Relaxed structures: P4/nmm CuMnAs(001) on Fm-3m NaBr(100)

5 cells of CuMnAs(001) on 4 of NaBr(100), with [2-10] along [011]; the film is strained by −1.4% and −1.4% in the plane and +1.5% along its normal. The learned potential PET-MAD placed the film on the substrate, for up to three pairs of terminations. DFT then relaxed up to 6 Å on each side of the interface, with the rest of the substrate held and the rest of the film rigid, and the same atoms of each slab alone.

The interface (20 As, 28 Br, 20 Cu, 20 Mn and 28 Na atoms), relaxed in r2SCAN+rVV10:
116
Lattice="8.3299 0 0 0 8.3299 0 0 0 44.8" pbc="T T F"
Br 2.084 2.077 6.671
Br 6.249 2.077 6.671
Br 2.084 6.242 6.671
Br 6.249 6.242 6.671
Na 0.003 4.162 6.8
Na 4.168 4.162 6.8
Na 0.003 8.327 6.8
Na 4.168 8.327 6.8
Na 2.091 2.085 9.662
Na 6.256 2.085 9.662
Br 0 4.162 9.699
Br 4.165 4.162 9.699
Na 2.091 6.25 9.662
Na 6.256 6.25 9.662
Br 0 8.327 9.699
Br 4.165 8.327 9.699
Na 0 0 12.632
Na 4.165 0 12.632
Br 2.083 2.083 12.632
Br 6.247 2.083 12.632
Na 0 4.165 12.632
Na 4.165 4.165 12.632
Br 2.083 6.247 12.632
Br 6.247 6.247 12.632
Br 0 0 15.577
Br 4.165 0 15.577
Na 2.083 2.083 15.577
Na 6.247 2.083 15.577
Br 0 4.165 15.577
Br 4.165 4.165 15.577
Na 2.083 6.247 15.577
Na 6.247 6.247 15.577
Na 0 0 18.522
Na 4.165 0 18.522
Br 2.083 2.083 18.522
Br 6.247 2.083 18.522
Na 0 4.165 18.522
Na 4.165 4.165 18.522
Br 2.083 6.247 18.522
Br 6.247 6.247 18.522
Br 4.164 4.156 21.441
Br 8.327 8.322 21.442
Na 2.079 2.072 21.454
Na 6.244 2.075 21.456
Br 8.327 4.157 21.469
Na 2.084 6.239 21.453
Na 6.245 6.242 21.455
Br 4.164 8.324 21.477
Br 2.045 2.049 24.406
Br 6.221 2.099 24.413
Na 4.155 4.15 24.355
Na 8.324 4.157 24.406
Br 2.1 6.208 24.4
Br 6.265 6.258 24.408
Na 4.157 8.32 24.442
Na 8.325 8.313 24.356
Cu 5.83 0.805 27.164
Cu 3.353 1.651 27.167
Cu 0.823 2.467 27.163
Cu 6.646 3.336 27.165
Cu 1.691 4.974 27.165
Cu 7.517 5.842 27.166
Cu 4.984 6.657 27.163
Cu 2.506 7.504 27.167
Cu 4.167 4.153 27.304
Cu 0.004 8.318 27.304
As 0.003 4.153 28.733
As 1.69 0.842 28.783
As 5.021 2.467 28.782
As 3.317 5.842 28.782
As 6.645 7.467 28.781
Mn 7.5 1.664 29.194
Mn 2.493 3.321 29.195
Mn 5.843 4.988 29.194
Mn 0.837 6.644 29.195
Mn 4.168 8.319 29.192
Mn 0.003 4.154 31.243
Mn 1.667 0.823 31.261
Mn 5.001 2.491 31.26
Mn 3.335 5.818 31.26
Mn 6.669 7.486 31.259
As 7.501 1.659 31.713
As 2.499 3.322 31.714
As 5.838 4.987 31.713
As 0.835 6.65 31.713
As 4.168 8.32 31.72
Cu 5.834 0.823 33.416
Cu 3.335 1.655 33.416
Cu 0.836 2.489 33.416
Cu 6.667 3.321 33.416
Cu 4.168 4.154 33.416
Cu 1.669 4.987 33.416
Cu 7.5 5.821 33.416
Cu 5.001 6.654 33.416
Cu 2.502 7.486 33.416
Cu 0.003 8.319 33.416
As 1.669 0.823 35.096
As 5.001 2.489 35.096
As 0.003 4.154 35.096
As 3.335 5.821 35.096
As 6.667 7.486 35.096
Mn 7.5 1.655 35.578
Mn 2.502 3.321 35.578
Mn 5.834 4.987 35.578
Mn 0.836 6.654 35.578
Mn 4.168 8.319 35.578
Mn 1.669 0.823 37.618
Mn 5.001 2.489 37.618
Mn 0.003 4.154 37.618
Mn 3.335 5.821 37.618
Mn 6.667 7.486 37.618
As 7.5 1.655 38.099
As 2.502 3.321 38.099
As 5.834 4.987 38.099
As 0.836 6.654 38.099
As 4.168 8.319 38.099

The strained slab of P4/nmm CuMnAs(001) alone (20 As, 20 Cu and 20 Mn atoms), relaxed in r2SCAN+rVV10:
60
Lattice="8.3299 0 0 0 8.3299 0 0 0 25.6" pbc="T T F"
Cu 5.835 0.821 7.393
Cu 3.337 1.654 7.393
Cu 0.837 2.487 7.394
Cu 6.668 3.32 7.393
Cu 4.169 4.153 7.394
Cu 1.671 4.986 7.393
Cu 7.501 5.819 7.394
Cu 5.002 6.652 7.393
Cu 2.503 7.485 7.394
Cu 0.004 8.318 7.393
As 1.671 0.821 8.973
As 5.002 2.487 8.973
As 0.004 4.153 8.973
As 3.336 5.819 8.973
As 6.668 7.485 8.973
Mn 7.501 1.654 9.398
Mn 2.503 3.32 9.398
Mn 5.835 4.986 9.398
Mn 0.837 6.652 9.398
Mn 4.169 8.318 9.398
Mn 1.67 0.821 11.46
Mn 5.002 2.487 11.46
Mn 0.004 4.153 11.46
Mn 3.336 5.819 11.46
Mn 6.668 7.485 11.46
As 7.501 1.654 11.931
As 2.503 3.32 11.931
As 5.835 4.986 11.931
As 0.837 6.652 11.931
As 4.169 8.318 11.931
Cu 5.835 0.821 13.64
Cu 3.336 1.654 13.64
Cu 0.837 2.487 13.64
Cu 6.668 3.32 13.64
Cu 4.169 4.153 13.64
Cu 1.67 4.986 13.64
Cu 7.501 5.819 13.64
Cu 5.002 6.652 13.64
Cu 2.503 7.485 13.64
Cu 0.004 8.318 13.64
As 1.67 0.821 15.32
As 5.002 2.487 15.32
As 0.004 4.153 15.32
As 3.336 5.819 15.32
As 6.668 7.485 15.32
Mn 7.501 1.654 15.802
Mn 2.503 3.32 15.802
Mn 5.835 4.986 15.802
Mn 0.837 6.652 15.802
Mn 4.169 8.318 15.802
Mn 1.67 0.821 17.841
Mn 5.002 2.487 17.841
Mn 0.004 4.153 17.841
Mn 3.336 5.819 17.841
Mn 6.668 7.485 17.841
As 7.501 1.654 18.323
As 2.503 3.32 18.323
As 5.835 4.986 18.323
As 0.837 6.652 18.323
As 4.169 8.318 18.323

The interface (20 As, 28 Br, 20 Cu, 20 Mn and 28 Na atoms), relaxed in r2SCAN+rVV10:
116
Lattice="8.3299 0 0 0 8.3299 0 0 0 46.08" pbc="T T F"
Br 2.084 2.077 7.009
Br 6.249 2.077 7.009
Br 2.084 6.242 7.009
Br 6.249 6.242 7.009
Na 0.003 4.162 7.138
Na 4.168 4.162 7.138
Na 0.003 8.327 7.138
Na 4.168 8.327 7.138
Na 2.091 2.085 9.999
Na 6.256 2.085 9.999
Br 0 4.162 10.037
Br 4.165 4.162 10.037
Na 2.091 6.25 9.999
Na 6.256 6.25 9.999
Br 0 8.327 10.037
Br 4.165 8.327 10.037
Na 0 0 12.97
Na 4.165 0 12.97
Br 2.083 2.083 12.97
Br 6.247 2.083 12.97
Na 0 4.165 12.97
Na 4.165 4.165 12.97
Br 2.083 6.247 12.97
Br 6.247 6.247 12.97
Br 0 0 15.915
Br 4.165 0 15.915
Na 2.083 2.083 15.915
Na 6.247 2.083 15.915
Br 0 4.165 15.915
Br 4.165 4.165 15.915
Na 2.083 6.247 15.915
Na 6.247 6.247 15.915
Na 0 0 18.86
Na 4.165 0 18.86
Br 2.083 2.083 18.86
Br 6.247 2.083 18.86
Na 0 4.165 18.86
Na 4.165 4.165 18.86
Br 2.083 6.247 18.86
Br 6.247 6.247 18.86
Na 2.078 2.083 21.769
Na 6.242 2.083 21.8
Br 4.181 4.187 21.809
Br 8.304 4.186 21.809
Na 2.078 6.247 21.8
Na 6.242 6.248 21.802
Br 4.181 8.31 21.809
Br 8.304 8.309 21.808
Br 2.074 2.083 24.616
Br 6.239 2.089 24.69
Br 2.071 6.246 24.69
Na 4.109 0.012 24.762
Na 8.328 0.046 24.76
Na 4.146 4.124 24.765
Na 0.032 4.16 24.763
Br 6.23 6.258 25.114
Mn 6.202 6.276 27.94
As 7.064 0.482 28.062
As 2.032 2.115 28.139
As 5.333 3.741 28.058
As 0.407 5.413 28.061
As 3.665 7.145 28.059
Mn 4.54 1.274 28.503
Mn 7.855 2.952 28.502
Mn 2.874 4.622 28.5
Mn 1.196 7.937 28.504
Mn 7.047 0.438 30.568
Mn 2.032 2.115 30.628
Mn 5.348 3.791 30.565
Mn 0.357 5.43 30.567
Mn 3.71 7.129 30.566
As 6.198 6.279 31.013
As 4.543 1.273 31.095
As 7.852 2.957 31.095
As 2.875 4.625 31.094
As 1.191 7.934 31.095
Cu 2.871 0.446 32.766
Cu 0.364 1.276 32.766
Cu 6.197 2.115 32.765
Cu 3.701 2.954 32.766
Cu 1.194 3.784 32.766
Cu 7.017 4.635 32.756
Cu 4.553 5.46 32.756
Cu 2.033 6.279 32.765
Cu 7.842 7.099 32.756
Cu 5.378 7.924 32.756
As 7.031 0.449 34.45
As 2.033 2.115 34.45
As 5.365 3.781 34.45
As 0.367 5.447 34.45
As 3.699 7.113 34.45
Mn 4.532 1.282 34.931
Mn 7.864 2.948 34.931
Mn 2.866 4.614 34.931
Mn 6.198 6.28 34.931
Mn 1.2 7.946 34.931
Mn 7.031 0.449 36.971
Mn 2.033 2.115 36.971
Mn 5.365 3.781 36.971
Mn 0.367 5.447 36.971
Mn 3.699 7.113 36.971
As 4.532 1.282 37.453
As 7.864 2.948 37.453
As 2.866 4.614 37.453
As 6.198 6.28 37.453
As 1.2 7.946 37.453
Cu 2.866 0.449 39.133
Cu 0.367 1.282 39.133
Cu 6.198 2.115 39.133
Cu 3.699 2.948 39.133
Cu 1.2 3.781 39.133
Cu 7.031 4.614 39.133
Cu 4.532 5.447 39.133
Cu 2.033 6.28 39.133
Cu 7.864 7.113 39.133
Cu 5.365 7.946 39.133

The strained slab of P4/nmm CuMnAs(001) alone (20 As, 20 Cu and 20 Mn atoms), relaxed in r2SCAN+rVV10:
60
Lattice="8.3299 0 0 0 8.3299 0 0 0 25.6" pbc="T T F"
As 7.033 0.449 7.259
As 2.035 2.115 7.259
As 5.367 3.781 7.259
As 0.369 5.447 7.259
As 3.701 7.113 7.259
Mn 4.534 1.282 7.692
Mn 7.866 2.948 7.692
Mn 2.868 4.614 7.692
Mn 6.2 6.28 7.692
Mn 1.202 7.946 7.692
Mn 7.031 0.45 9.765
Mn 2.033 2.116 9.765
Mn 5.365 3.782 9.765
Mn 0.367 5.448 9.765
Mn 3.699 7.114 9.765
As 4.532 1.283 10.286
As 7.864 2.949 10.286
As 2.866 4.615 10.286
As 6.198 6.281 10.286
As 1.2 7.947 10.286
Cu 2.866 0.45 11.956
Cu 0.367 1.283 11.956
Cu 6.198 2.116 11.956
Cu 3.699 2.949 11.956
Cu 1.2 3.782 11.956
Cu 7.031 4.615 11.956
Cu 4.532 5.448 11.956
Cu 2.033 6.281 11.956
Cu 7.864 7.114 11.956
Cu 5.365 7.947 11.956
As 7.03 0.45 13.64
As 2.032 2.116 13.64
As 5.364 3.782 13.64
As 0.366 5.448 13.64
As 3.698 7.114 13.64
Mn 4.531 1.283 14.122
Mn 7.863 2.949 14.122
Mn 2.865 4.615 14.122
Mn 6.197 6.281 14.122
Mn 1.199 7.947 14.122
Mn 7.03 0.45 16.161
Mn 2.032 2.116 16.161
Mn 5.364 3.782 16.161
Mn 0.366 5.448 16.161
Mn 3.698 7.114 16.161
As 4.531 1.283 16.643
As 7.863 2.949 16.643
As 2.865 4.615 16.643
As 6.197 6.281 16.643
As 1.199 7.947 16.643
Cu 2.865 0.45 18.323
Cu 0.366 1.283 18.323
Cu 6.197 2.116 18.323
Cu 3.698 2.949 18.323
Cu 1.199 3.782 18.323
Cu 7.03 4.615 18.323
Cu 4.531 5.448 18.323
Cu 2.032 6.281 18.323
Cu 7.863 7.114 18.323
Cu 5.364 7.947 18.323
